Relaxed surfaces of B2N3Be2F4H3 (R3)

Miller indices refer to the conventional cell with roughly a = 5.0 Å, c = 39.3 Å. A slab's termination, or an adsorbate's site, needn't be the most stable one. Unless it was free, the lattice is the bulk crystal's, which may come from another functional.

A (0001) slab (4 B, 4 Be, 8 F, 6 H and 6 N atoms), relaxed in r2SCAN+rVV10 with the first 7 atoms held:
28
Lattice="4.9973 0 0 -2.4987 4.3278 0 0 0 23.981" pbc="T T F"
Be 2.499 1.443 10.182
Be 0 2.885 10.228
F 0 2.885 11.733
N 2.499 1.443 11.898
H 2.501 0.49 12.266
H 1.673 1.916 12.266
H 3.322 1.921 12.266
B 0 0 6.672
B 2.498 0 6.672
N 0 1.443 6.67
N 2.499 1.443 6.676
B -1.249 2.164 6.672
B 1.249 2.164 6.672
N -1.249 3.606 6.67
N 1.249 3.607 6.67
F 2.228 0 9.699
F -1.114 1.929 9.699
F 1.385 2.399 9.699
F -1.113 1.929 14.746
F 1.384 2.399 14.746
F -0.271 4.327 14.746
Be 2.499 1.443 15.223
Be 0 2.885 15.272
F 0 2.885 16.806
N 2.499 1.443 16.963
H 2.515 0.481 17.3
H 1.658 1.909 17.3
H 3.323 1.938 17.3

A (0001) slab (4 B, 4 Be, 8 F, 6 H and 6 N atoms), relaxed in r2SCAN+rVV10 with the first 7 atoms held:
28
Lattice="4.9973 0 0 -2.4987 4.3278 0 0 0 23.7473" pbc="T T F"
F 2.273 0.002 11.708
F 3.859 1.968 11.708
F 1.364 2.358 11.708
Be 2.499 1.443 12.243
Be 0 2.885 12.272
F 0 2.885 13.78
N 2.499 1.443 13.956
F -1.118 1.946 6.664
F 1.372 2.386 6.664
F -0.254 4.323 6.664
Be 2.499 1.443 7.137
Be 0 2.885 7.207
F 0 2.885 8.743
N 2.499 1.443 8.875
H 2.51 0.482 9.217
H 1.661 1.913 9.217
H 3.325 1.933 9.217
H 2.51 0.482 14.298
H 1.661 1.913 14.298
H 3.325 1.933 14.298
N 0 0 17.084
N 2.498 0 17.091
B 1.249 0.722 17.09
B 3.748 0.721 17.09
N -1.249 2.164 17.091
N 1.249 2.164 17.091
B 0 2.885 17.083
B 2.499 2.885 17.09
